Relaxed structures from a DFT study of an N vacancy near the interface of Si3N4 on the polar faces of Al0.25Ga0.75N

They can include metastable forms and reference structures, such as a clean host or a free molecule. Learned potentials proposed many of the starting structures, and made any amorphous part.

A periodic cell (Al20Ga55H21N145Si50, charge +3), relaxed in r2SCAN:
291
Lattice="11.4786 0 0 -0.4415 11.4701 0 -0.3003 -0.2072 23.7841" pbc="T T T"
N 10.237 1.187 0.506
N 0.042 6.561 0.61
N 7.036 1.953 0.749
N 9.181 4.378 0.721
N 3.872 2.652 0.816
N 6.079 4.974 0.761
N 10.593 9.644 0.837
N 0.777 3.477 0.889
N 3.116 5.766 0.935
N 8.317 7.332 0.904
N 5.258 8.009 0.913
N 2.147 8.865 0.865
N 7.501 10.386 0.877
N 4.36 11.117 0.888
N 1.682 0.383 0.964
Ga 8.769 2.478 1.279
Al 9.279 10.931 1.309
Ga 6.622 0.256 1.427
Al 0.44 1.637 1.397
Ga 5.721 3.136 1.408
Al 4.771 6.244 1.45
Ga 1.812 7.012 1.393
Ga 10.153 7.826 1.354
Al 0.865 10.152 1.431
Ga 3.367 0.895 1.538
Ga 2.612 4.064 1.466
Ga 10.964 4.822 1.455
Ga 7.829 5.539 1.46
Ga 7 8.615 1.497
Ga 3.925 9.289 1.511
N 9.238 10.917 3.223
N 0.379 1.721 3.302
N 8.806 2.491 3.27
N 10.111 7.815 3.299
N 0.876 10.056 3.341
N 6.568 0.181 3.36
N 3.505 0.938 3.445
N 5.684 3.287 3.354
N 2.597 4.026 3.41
N 10.978 4.809 3.352
N 7.831 5.522 3.372
N 4.839 6.302 3.368
N 1.752 7.085 3.38
N 6.967 8.598 3.412
N 3.915 9.301 3.432
Ga 7.018 1.986 3.946
Al 3.059 5.806 3.926
Ga 10.557 9.624 3.924
Ga 1.693 0.415 3.96
Ga 10.111 1.215 3.954
Ga 3.928 2.742 4.01
Ga 0.826 3.488 3.986
Ga 9.208 4.266 3.967
Al 6.098 5.031 3.975
Ga -0.02 6.586 3.994
Ga 8.336 7.323 3.968
Al 5.238 8.056 3.999
Al 2.155 8.832 3.998
Ga 7.478 10.402 3.967
Ga 4.38 11.116 4.031
N 3.012 5.827 5.847
N 1.701 0.449 5.931
N 10.109 1.214 5.916
N 7 1.942 5.91
N 3.915 2.742 5.943
N 0.787 3.526 5.948
N 9.255 4.285 5.912
N 6.117 5.024 5.859
N -0.025 6.544 5.94
N 8.339 7.343 5.902
N 5.211 8.112 5.881
N 2.178 8.835 5.897
N 10.541 9.635 5.875
N 7.434 10.437 5.915
N 4.394 11.115 5.979
Al 6.566 0.197 6.529
Ga 3.483 0.95 6.544
Ga 8.766 2.491 6.514
Ga 5.688 3.248 6.54
Ga 2.59 4.042 6.514
Al 10.984 4.795 6.513
Ga 7.878 5.548 6.496
Ga 4.788 6.307 6.503
Al 1.728 7.076 6.474
Ga 10.114 7.854 6.514
Ga 6.99 8.627 6.496
Al 3.913 9.351 6.502
Ga 0.838 10.117 6.53
Ga 9.217 10.894 6.53
Ga 0.391 1.726 6.571
N 6.554 0.212 8.436
N 10.981 4.797 8.414
N 7.831 5.55 8.436
N 1.722 7.077 8.362
N 6.958 8.62 8.441
N 3.938 9.328 8.395
N 3.45 0.997 8.506
N 8.754 2.503 8.465
N 5.643 3.28 8.5
N 2.627 4.006 8.478
N 4.837 6.312 8.465
N 10.098 7.899 8.457
N 0.848 10.172 8.503
N 9.209 10.902 8.487
N 0.416 1.704 8.619
Ga 9.194 4.315 9.034
Al 6.113 5.033 9.044
Ga -0.046 6.61 9.011
Ga 8.315 7.352 9.017
Al 5.237 8.087 9.001
Ga 2.169 8.835 9.049
Ga 4.332 11.13 9.044
Al 1.764 0.423 9.092
Ga 10.041 1.215 9.072
Ga 6.98 1.992 9.096
Al 3.911 2.752 9.086
Ga 0.854 3.577 9.074
Ga 3.034 5.82 9.062
Ga 10.553 9.669 9.149
Ga 7.427 10.394 9.079
N 6.124 5.013 10.945
N -0.042 6.648 10.938
N 8.332 7.381 10.935
N 5.222 8.101 10.885
N 1.71 0.46 11.032
N 3.904 2.769 10.992
N 9.187 4.317 10.965
N 2.961 5.852 11.01
N 2.188 8.793 11.009
N 4.275 11.065 10.994
N 10.074 1.288 11.076
N 7.047 1.983 11.081
N 0.817 3.523 11.127
N 7.435 10.417 11.052
Al 0.381 1.728 11.166
N 10.548 9.737 11.163
Ga 10.947 4.888 11.529
Ga 4.78 6.303 11.515
Al 3.928 9.279 11.529
Ga 6.472 0.17 11.598
Al 8.789 2.589 11.591
Ga 5.673 3.244 11.603
Ga 7.849 5.627 11.596
Al 1.651 7.074 11.622
Ga 10.075 7.9 11.615
Ga 6.978 8.603 11.561
Ga 3.494 0.975 11.687
Ga 2.617 4.076 11.739
Ga 0.934 10.102 11.7
Ga 9.144 10.997 11.734
H 0.149 0.194 13.333
H 3.669 1.135 13.273
N 6.095 0.043 13.449
N 8.995 2.945 13.398
N 4.986 6.192 13.417
N 10.78 5.242 13.465
N 8.047 5.778 13.529
N 1.34 7.228 13.493
N 9.934 7.856 13.531
N 6.948 8.344 13.47
N 4.024 8.774 13.477
N 2.932 4.344 13.612
N 1.539 9.948 13.633
N 5.573 3.196 13.73
N 9.013 -0.011 13.838
H 4.232 9.72 13.842
H 6.543 3.478 13.926
H -0.021 4.577 13.864
Si 9.145 4.583 13.951
Si 8.331 7.437 14.046
Si 5.441 7.7 14.027
Si -0.247 6.89 14.121
Si 2.312 8.481 14.127
Si 4.528 4.745 14.151
H 0.472 2.617 14.328
Si 5.645 1.414 14.433
H 9.268 10.912 14.369
Si 0.507 10.976 14.408
Si 6.95 11.197 14.519
Si 8.868 1.725 14.576
N 0.566 3.389 14.975
Si 2.169 3.963 15.071
N 7.281 1.422 15.165
N 1.522 0.758 15.433
N 9.214 4.299 15.617
N 10.813 10.55 15.621
N 3.376 2.804 15.651
N 4.675 0.576 15.791
N 10.142 1.814 15.77
N 5.586 7.755 15.756
N 8.352 7.86 15.779
N 2.667 8.296 15.838
N 4.645 4.961 15.875
N -0.4 6.838 15.888
N 6.615 10.275 15.911
Si 10.644 3.458 16.031
Si 3.02 1.247 16.086
Si -0.116 0.754 16.25
N 1.919 5.301 16.223
H 9.035 5.069 16.251
Si 6.947 8.637 16.407
H 6.637 2.345 16.68
Si 4.588 3.463 16.7
Si 9.747 7.592 16.739
Si 4.262 7.963 16.751
Si 5.255 10.98 16.792
Si 2.594 9.584 16.898
Si 3.396 5.412 17.033
Si 0.499 5.814 17.039
N 4.218 9.665 17.265
Si -0.298 10.166 17.263
N 5.936 2.693 17.353
N -0.386 4.215 17.479
N 2.529 1.42 17.709
N 10.16 8.954 17.74
H 6.811 6.132 17.795
N 1.353 10.066 17.816
N 11.206 0.279 17.904
N 3.927 6.738 17.925
N 3.58 4.006 18.028
N 9.418 6.436 17.952
H 1.92 0.714 18.085
N 6.529 0.214 18.243
H 8.988 2.09 18.247
N 6.856 8.859 18.159
N 0.665 6.807 18.51
Si 7.953 6.077 18.724
Si 5.98 1.767 18.795
Si 2.81 2.693 18.765
Si 10.08 3.88 18.938
Si 7.055 10.41 18.946
N 9.663 2.19 19.009
Si 10.63 6.45 19.221
N 8.414 4.513 19.263
Si 10.359 0.66 19.393
Si 10.037 9.209 19.426
N 4.249 1.986 19.643
Si 4.236 6.129 19.642
Si 1.662 10.179 19.616
N 8.815 10.641 19.599
Si 6.41 8.183 19.825
N 3.697 10.539 19.79
N 1.581 2.991 19.932
N 11.025 4.911 19.944
N 5.43 4.818 20
N 2.292 8.623 20.036
N -0.063 9.971 20.023
Si 1.569 7.141 20.067
N 6.581 2.527 20.199
N 2.567 5.732 20.2
N 7.521 6.937 20.205
N 4.837 7.683 20.194
N 9.991 7.699 20.158
N 2.089 0.341 20.309
Si 7.172 4.135 20.346
Si 3.768 0.492 20.517
Si 1.213 4.58 20.538
N 6.587 9.796 20.487
Si 5.006 3.247 20.6
Si 3.837 9.06 20.655
Si 1.147 1.565 20.95
H -0.259 10.491 20.872
N 10.998 0.96 21.046
Si 8.835 7.352 21.348
Si 8.037 10.209 21.326
N 0.662 7.263 21.607
H 0.269 8.199 21.577
N 8.5 0.336 22.005
N 7.338 4.332 22.079
N 8.629 8.862 22.106
N 4.059 0.789 22.209
N 4.516 3.475 22.208
N 0.803 4.764 22.233
N 9.554 5.979 22.259
N 3.976 9.336 22.321
N 10.135 3.048 22.433
H 5.322 6.026 22.363
H 7.662 0.626 22.513
Si 9.872 1.306 22.455
N 1.675 2.209 22.455
Si -0.175 6.149 22.614
Si 8.955 4.38 22.747
Si 5.727 4.684 22.806
Si 3.415 2.293 22.897
Si 0.4 3.308 22.963
Si 3.888 10.79 22.997
H 1.954 8.623 23.632
H 10.219 9.395 23.596
H 7.98 7.186 23.674
H 4.875 7.923 23.68
H 7.166 10.057 23.65

A periodic cell (Al20Ga55H21N145Si50, charge +3), relaxed in r2SCAN:
291
Lattice="11.4786 0 0 -0.4415 11.4701 0 -0.3003 -0.2072 23.7841" pbc="T T T"
N 10.252 1.177 0.495
N 0.057 6.55 0.594
N 7.041 1.943 0.743
N 9.192 4.366 0.711
N 3.876 2.646 0.811
N 6.086 4.964 0.759
N 10.6 9.633 0.827
N 0.792 3.464 0.865
N 8.323 7.323 0.899
N 5.266 8.001 0.921
N 2.154 8.858 0.866
N 7.504 10.378 0.872
N 4.365 11.118 0.913
N 1.692 0.377 0.972
N 3.117 5.761 0.958
Ga 8.773 2.47 1.278
Al 9.284 10.921 1.304
Ga 6.632 0.251 1.44
Al 0.439 1.635 1.395
Ga 5.73 3.127 1.413
Ga 10.975 4.81 1.442
Ga 1.804 7.017 1.404
Ga 10.159 7.815 1.351
Al 0.867 10.137 1.431
Ga 2.613 4.039 1.464
Ga 7.84 5.528 1.459
Al 4.794 6.239 1.457
Ga 7.008 8.608 1.504
Ga 3.932 9.282 1.522
Ga 3.382 0.894 1.551
N 9.239 10.907 3.212
N 0.383 1.715 3.29
N 8.808 2.486 3.26
N 10.982 4.803 3.335
N 10.115 7.807 3.293
N 0.878 10.051 3.333
N 6.572 0.176 3.367
N 3.505 0.936 3.448
N 5.685 3.28 3.354
N 2.603 4.026 3.4
N 7.833 5.515 3.367
N 4.836 6.293 3.368
N 1.755 7.077 3.378
N 6.969 8.591 3.413
N 3.915 9.297 3.437
Ga 10.11 1.207 3.948
Al 3.059 5.8 3.945
Ga 10.557 9.619 3.928
Ga 1.694 0.408 3.968
Ga 7.022 1.981 3.958
Ga 3.929 2.738 4.022
Ga 0.826 3.484 3.983
Ga 9.213 4.258 3.969
Al 6.101 5.023 3.98
Ga -0.022 6.576 3.999
Ga 8.339 7.316 3.973
Al 5.239 8.052 4.008
Al 2.155 8.83 4.007
Ga 7.482 10.397 3.977
Ga 4.382 11.113 4.043
N 1.7 0.441 5.915
N 10.102 1.208 5.893
N 6.997 1.939 5.913
N 3.907 2.739 5.947
N 0.786 3.526 5.925
N 9.255 4.28 5.908
N 6.113 5.019 5.86
N 3.006 5.822 5.855
N -0.028 6.538 5.94
N 8.337 7.338 5.902
N 5.207 8.107 5.884
N 2.171 8.831 5.899
N 10.538 9.632 5.874
N 7.432 10.434 5.918
N 4.387 11.113 5.984
Al 6.561 0.194 6.538
Ga 8.77 2.482 6.523
Ga 5.682 3.243 6.549
Ga 2.575 4.034 6.536
Al 10.986 4.784 6.524
Ga 7.878 5.542 6.502
Ga 4.784 6.302 6.514
Al 1.722 7.074 6.487
Ga 10.11 7.853 6.522
Ga 6.988 8.623 6.504
Al 3.906 9.348 6.512
Ga 0.832 10.121 6.546
Ga 9.217 10.898 6.542
Ga 3.468 0.945 6.563
Ga 0.386 1.723 6.561
N 6.541 0.208 8.439
N 10.983 4.78 8.419
N 7.823 5.548 8.438
N 1.712 7.077 8.371
N 6.95 8.618 8.444
N 3.927 9.326 8.4
N 3.428 0.995 8.519
N 0.41 1.701 8.523
N 8.757 2.495 8.464
N 5.634 3.276 8.505
N 2.607 3.997 8.492
N 4.825 6.308 8.471
N 10.09 7.897 8.461
N 0.837 10.183 8.51
N 9.207 10.91 8.492
Ga 9.192 4.307 9.032
Al 6.104 5.03 9.047
Ga -0.058 6.595 9.013
Ga 8.306 7.352 9.022
Al 5.226 8.086 9.005
Al 1.714 0.456 9.133
Ga 10.087 1.229 9.104
Ga 6.984 1.988 9.094
Al 3.896 2.749 9.096
Ga 0.832 3.514 9.127
Ga 3.018 5.81 9.07
Ga 2.151 8.845 9.06
Ga 7.425 10.398 9.079
Ga 4.313 11.132 9.054
Ga 10.547 9.673 9.157
N 6.113 5.014 10.949
N -0.064 6.647 10.938
N 8.316 7.382 10.942
N 5.21 8.097 10.889
N 1.677 0.474 11.045
N 3.893 2.77 11.004
N 9.174 4.319 10.963
N 2.953 5.854 11.023
N 2.166 8.798 11.016
N 7.422 10.411 11.049
N 4.263 11.062 11.003
N 10.066 1.296 11.057
N 7.034 1.983 11.076
N 0.803 3.508 11.139
N 10.533 9.739 11.177
Ga 10.944 4.875 11.523
Ga 4.773 6.303 11.521
Al 3.91 9.276 11.526
Ga 6.463 0.168 11.591
Al 0.351 1.712 11.637
Al 8.784 2.581 11.578
Ga 5.663 3.239 11.592
Ga 7.843 5.623 11.589
Al 1.629 7.076 11.605
Ga 10.06 7.904 11.616
Ga 6.962 8.604 11.569
Ga 3.458 0.966 11.693
Ga 2.595 4.069 11.736
Ga 0.915 10.134 11.724
Ga 9.131 11.017 11.706
H 0.265 1.504 13.228
H 3.662 1.125 13.271
N 6.141 0.056 13.448
N 8.975 2.948 13.389
N 4.997 6.189 13.431
N 10.754 5.242 13.462
N 8.028 5.773 13.534
N 1.323 7.19 13.481
N 9.906 7.839 13.537
N 6.929 8.341 13.485
N 4.024 8.749 13.47
N 2.956 4.355 13.633
N 1.552 9.905 13.6
N 5.597 3.204 13.748
N 9.057 -0.019 13.84
H 4.205 9.695 13.846
H 6.572 3.492 13.908
H -0.043 4.58 13.866
Si 9.133 4.573 13.951
Si -0.267 6.879 14.118
Si 8.303 7.434 14.058
Si 5.423 7.708 14.059
Si 2.329 8.411 14.127
Si 4.562 4.741 14.178
H 0.47 2.692 14.271
H 9.348 10.909 14.32
Si 5.717 1.432 14.427
Si 6.989 11.191 14.527
Si 8.911 1.719 14.559
N 0.564 3.441 14.973
Si 1.081 10.723 14.953
Si 2.155 4.004 15.097
N 7.332 1.42 15.169
N 1.53 0.906 15.356
N 9.214 4.293 15.62
N 4.718 0.659 15.749
N 3.372 2.867 15.68
N -0.501 10.524 15.65
N 10.166 1.812 15.766
N 5.523 7.789 15.791
N 8.314 7.845 15.793
N 2.66 8.208 15.836
N 4.681 4.99 15.899
N -0.409 6.852 15.89
N 6.608 10.276 15.914
Si 3.061 1.284 16.05
Si 10.655 3.462 16.028
Si -0.069 0.751 16.179
H 9.032 5.062 16.252
N 1.939 5.327 16.252
Si 6.901 8.635 16.42
H 6.658 2.355 16.683
Si 4.62 3.492 16.714
Si 9.722 7.591 16.737
Si 2.436 9.741 16.651
Si 4.162 8.043 16.773
Si 5.221 10.996 16.76
Si 0.508 5.843 17.037
Si 3.423 5.445 17.051
N 4.088 9.762 17.189
Si -0.322 10.16 17.316
N 5.962 2.712 17.361
N -0.379 4.229 17.478
N 2.619 1.365 17.696
N 10.068 8.976 17.739
H 6.819 6.129 17.799
N 11.21 0.294 17.885
N 1.293 9.922 17.894
N 3.596 4.009 18.04
N 9.426 6.43 17.954
N 3.929 6.767 17.963
H 2.064 0.613 18.072
N 6.54 0.227 18.209
N 6.803 8.86 18.177
H 8.952 2.111 18.265
N 0.674 6.838 18.521
Si 2.851 2.662 18.748
Si 7.961 6.076 18.728
Si 5.997 1.76 18.788
Si 10.089 3.885 18.927
N 9.65 2.203 19.006
Si 7.005 10.416 18.956
Si 10.644 6.444 19.222
N 8.428 4.518 19.275
Si 10.346 0.675 19.358
Si 9.911 9.192 19.419
Si 4.247 6.133 19.649
Si 1.404 10.086 19.616
N 8.773 10.665 19.582
N 4.265 1.954 19.652
Si 6.4 8.174 19.837
N 1.618 2.945 19.919
N -0.426 4.901 19.936
N 4.155 10.554 19.934
N 5.436 4.807 20.007
Si 1.601 7.175 20.051
N 2.305 8.716 20.107
N -0.215 9.943 20.098
N 6.594 2.521 20.197
N 2.573 5.745 20.201
N 7.515 6.929 20.213
N 9.972 7.674 20.151
N 2.165 0.203 20.294
Si 7.178 4.131 20.345
N 4.833 7.671 20.25
Si 3.857 0.42 20.515
Si 1.237 4.56 20.516
N 6.62 9.767 20.515
Si 5.017 3.229 20.6
Si 3.883 9.072 20.717
Si 1.203 1.492 20.918
H -0.41 10.49 20.93
N 11.031 0.945 21.013
Si 8.055 10.21 21.33
Si 8.836 7.334 21.353
N 0.66 7.264 21.577
H 0.236 8.187 21.565
N 8.523 0.335 22.004
N 7.348 4.324 22.079
N 8.667 8.861 22.098
N 4.061 0.771 22.22
N 4.524 3.46 22.209
N 0.834 4.745 22.219
N 9.572 5.961 22.251
Si 9.898 1.298 22.444
N 1.689 2.164 22.433
N 10.152 3.036 22.416
H 5.324 6.011 22.365
N 3.947 9.308 22.393
H 7.695 0.624 22.531
Si -0.154 6.132 22.596
Si 8.966 4.365 22.741
Si 5.737 4.67 22.805
Si 3.428 2.272 22.892
Si 0.417 3.282 22.934
Si 3.89 10.786 23.026
H 1.971 8.617 23.633
H 10.22 9.379 23.587
H 7.154 10.052 23.645
H 7.979 7.178 23.669
H 4.877 7.919 23.688

A periodic cell (Al20Ga55H21N145Si50, charge +3), relaxed in r2SCAN:
291
Lattice="11.4786 0 0 -0.4415 11.4701 0 -0.3003 -0.2072 23.7841" pbc="T T T"
N 10.247 1.181 0.51
N 0.053 6.555 0.607
N 9.191 4.37 0.722
N 7.043 1.946 0.756
N 3.876 2.647 0.825
N 6.086 4.967 0.768
N 10.599 9.638 0.845
N 0.788 3.47 0.883
N 3.123 5.761 0.94
N 8.324 7.325 0.908
N 5.265 8.002 0.922
N 2.15 8.858 0.879
N 7.506 10.38 0.882
N 4.364 11.111 0.903
N 1.688 0.376 0.971
Ga 8.775 2.472 1.284
Al 9.285 10.925 1.315
Ga 6.624 0.25 1.433
Al 0.449 1.632 1.401
Ga 5.726 3.129 1.415
Ga 1.82 7.007 1.399
Ga 10.162 7.819 1.357
Al 0.871 10.146 1.44
Ga 3.374 0.889 1.548
Ga 2.619 4.058 1.47
Ga 10.976 4.815 1.453
Ga 7.837 5.531 1.463
Al 4.778 6.237 1.457
Ga 7.005 8.608 1.503
Ga 3.93 9.282 1.519
N 9.241 10.911 3.228
N 0.383 1.716 3.306
N 8.811 2.485 3.275
N 10.115 7.808 3.303
N 0.88 10.051 3.35
N 6.572 0.176 3.367
N 5.688 3.281 3.361
N 2.601 4.021 3.415
N 10.984 4.803 3.351
N 7.837 5.516 3.375
N 4.843 6.295 3.376
N 1.756 7.079 3.386
N 6.972 8.592 3.417
N 3.919 9.295 3.441
N 3.507 0.933 3.455
Al 3.063 5.8 3.932
Ga 10.56 9.617 3.929
Ga 1.696 0.41 3.966
Ga 10.116 1.21 3.958
Ga 7.022 1.98 3.951
Ga 3.931 2.738 4.016
Ga 0.83 3.483 3.99
Ga 9.213 4.261 3.97
Al 6.102 5.025 3.98
Ga -0.015 6.58 3.998
Ga 8.34 7.317 3.972
Al 5.242 8.05 4.005
Al 2.159 8.826 4.004
Ga 7.481 10.397 3.973
Ga 4.384 11.111 4.037
N 1.702 0.444 5.937
N 10.11 1.209 5.921
N 7.002 1.937 5.916
N 3.917 2.738 5.949
N 9.258 4.28 5.916
N 6.12 5.018 5.865
N 3.014 5.822 5.853
N -0.023 6.539 5.944
N 8.341 7.338 5.907
N 5.213 8.107 5.888
N 2.18 8.829 5.904
N 10.542 9.629 5.881
N 7.436 10.432 5.921
N 0.789 3.521 5.953
N 4.395 11.11 5.986
Al 6.567 0.192 6.535
Ga 3.485 0.945 6.549
Ga 8.768 2.486 6.518
Ga 5.689 3.243 6.545
Ga 2.591 4.037 6.52
Al 10.985 4.79 6.519
Ga 7.88 5.542 6.501
Ga 4.79 6.302 6.509
Al 1.729 7.071 6.48
Ga 10.115 7.849 6.519
Ga 6.992 8.622 6.502
Al 3.915 9.346 6.508
Ga 0.839 10.111 6.535
Ga 9.218 10.889 6.535
Ga 0.392 1.722 6.576
N 6.553 0.207 8.443
N 10.981 4.793 8.42
N 7.83 5.545 8.442
N 1.721 7.071 8.368
N 6.957 8.615 8.448
N 3.937 9.323 8.401
N 3.449 0.992 8.512
N 8.753 2.499 8.469
N 5.642 3.276 8.506
N 2.627 4.001 8.484
N 4.836 6.307 8.472
N 10.097 7.894 8.463
N 0.846 10.166 8.508
N 9.208 10.897 8.493
N 0.415 1.7 8.624
Ga 9.193 4.31 9.038
Al 6.112 5.029 9.05
Ga -0.048 6.606 9.017
Ga 8.313 7.348 9.022
Al 5.235 8.083 9.007
Al 1.762 0.418 9.095
Ga 10.039 1.21 9.076
Ga 6.979 1.988 9.101
Al 3.91 2.747 9.092
Ga 0.853 3.573 9.079
Ga 3.033 5.816 9.069
Ga 2.168 8.83 9.053
Ga 7.425 10.39 9.085
Ga 4.33 11.125 9.05
Ga 10.551 9.664 9.154
N -0.046 6.644 10.946
N 8.327 7.377 10.942
N 5.216 8.098 10.893
N 1.705 0.454 11.032
N 3.902 2.764 10.998
N 9.185 4.312 10.97
N 6.12 5.009 10.951
N 2.958 5.849 11.018
N 2.184 8.789 11.014
N 4.272 11.061 11.001
N 10.071 1.284 11.081
N 7.046 1.98 11.086
N 0.815 3.518 11.135
N 7.431 10.413 11.058
Al 0.378 1.723 11.169
N 10.543 9.732 11.168
Ga 10.944 4.883 11.533
Ga 4.777 6.3 11.523
Al 3.922 9.276 11.536
Ga 6.469 0.168 11.604
Al 8.787 2.584 11.597
Ga 5.671 3.239 11.608
Ga 7.845 5.622 11.6
Al 1.648 7.07 11.629
Ga 10.069 7.896 11.621
Ga 6.973 8.599 11.567
Ga 3.486 0.97 11.694
Ga 2.616 4.071 11.746
Ga 0.929 10.098 11.7
Ga 9.139 10.993 11.739
H 0.156 0.219 13.337
H 3.63 1.123 13.277
N 8.997 2.94 13.404
N 4.982 6.192 13.426
N 6.097 0.051 13.456
N 10.776 5.24 13.47
N 8.04 5.77 13.533
N 1.333 7.227 13.501
N 9.922 7.851 13.539
N 6.937 8.341 13.477
N 4.011 8.775 13.489
N 2.934 4.343 13.62
N 1.525 9.945 13.635
N 5.576 3.195 13.74
N 9.013 -0.016 13.844
H 6.545 3.481 13.93
H -0.023 4.578 13.869
H 4.22 9.72 13.854
Si 9.142 4.578 13.956
Si 5.428 7.702 14.036
Si -0.255 6.889 14.124
Si 8.317 7.429 14.05
Si 2.298 8.483 14.139
Si 4.529 4.744 14.161
H 0.472 2.626 14.326
Si 5.662 1.419 14.447
H 9.269 10.908 14.375
Si 0.503 10.981 14.407
Si 6.95 11.192 14.526
Si 8.874 1.72 14.581
N 0.57 3.392 14.981
Si 2.171 3.966 15.079
N 7.291 1.418 15.177
N 1.53 0.742 15.453
N 9.214 4.297 15.622
N 10.794 10.56 15.611
N 3.373 2.806 15.662
N 4.685 0.585 15.792
N 10.15 1.816 15.773
N 5.564 7.762 15.766
N 8.331 7.842 15.786
N 4.649 4.96 15.885
N -0.406 6.839 15.892
N 2.64 8.305 15.857
N 6.604 10.267 15.914
Si 10.646 3.461 16.035
Si 3.031 1.245 16.088
N 1.926 5.306 16.231
Si -0.11 0.76 16.257
H 9.029 5.064 16.258
Si 6.931 8.632 16.419
H 6.641 2.347 16.698
Si 4.591 3.461 16.709
Si 9.728 7.572 16.738
Si 4.243 7.977 16.764
Si 5.252 10.986 16.8
Si 2.559 9.579 16.934
Si 3.402 5.413 17.045
Si 0.505 5.822 17.04
Si -0.352 10.159 17.244
N 4.186 9.686 17.274
N 5.935 2.692 17.367
N -0.379 4.217 17.482
N 2.55 1.399 17.715
N 10.108 8.951 17.733
H 6.815 6.123 17.806
N 1.288 10.037 17.835
N 11.191 0.27 17.907
N 3.925 6.745 17.937
N 3.581 4.002 18.036
N 9.42 6.42 17.956
H 1.957 0.682 18.093
N 6.555 0.223 18.228
N 6.833 8.854 18.173
H 8.93 2.103 18.316
N 0.671 6.829 18.511
Si 7.956 6.069 18.737
Si 5.976 1.754 18.806
Si 2.829 2.677 18.771
Si 10.086 3.88 18.941
N 9.661 2.194 19.023
Si 7.024 10.406 18.971
Si 10.641 6.445 19.221
N 8.421 4.507 19.276
Si 10.345 0.66 19.394
Si 9.949 9.193 19.415
Si 1.463 10.142 19.624
N 8.789 10.649 19.592
N 4.252 1.97 19.654
Si 4.241 6.134 19.661
Si 6.404 8.17 19.844
N 1.599 2.965 19.938
N -0.435 4.908 19.939
N 4.043 10.578 19.874
N 5.43 4.811 20.01
N 2.3 8.703 20.023
Si 1.589 7.18 20.064
N 9.977 7.682 20.148
N -0.175 9.957 20.065
N 6.584 2.52 20.206
N 2.567 5.753 20.2
N 7.517 6.923 20.219
N 4.825 7.685 20.221
N 2.138 0.255 20.314
Si 7.174 4.127 20.355
Si 3.838 0.433 20.519
Si 1.227 4.573 20.533
N 6.623 9.76 20.518
Si 5.008 3.235 20.61
Si 3.866 9.108 20.676
Si 1.183 1.518 20.948
H -0.371 10.484 20.912
N 11.021 0.941 21.04
Si 8.056 10.196 21.342
Si 8.842 7.336 21.356
N 0.668 7.274 21.597
H 0.246 8.198 21.584
N 8.521 0.326 22.011
N 7.346 4.325 22.087
N 8.672 8.854 22.113
N 4.05 0.778 22.228
N 4.52 3.466 22.218
N 0.821 4.756 22.229
N 9.571 5.966 22.257
N 10.147 3.038 22.428
H 5.329 6.017 22.371
N 3.902 9.302 22.367
H 7.681 0.619 22.516
Si 9.89 1.298 22.461
N 1.683 2.186 22.452
Si -0.156 6.143 22.61
Si 8.965 4.369 22.749
Si 5.732 4.674 22.814
Si 3.423 2.276 22.905
Si 0.414 3.296 22.954
Si 3.87 10.777 23.012
H 1.971 8.625 23.646
H 10.225 9.386 23.604
H 7.985 7.179 23.678
H 4.869 7.917 23.69
H 7.164 10.056 23.656
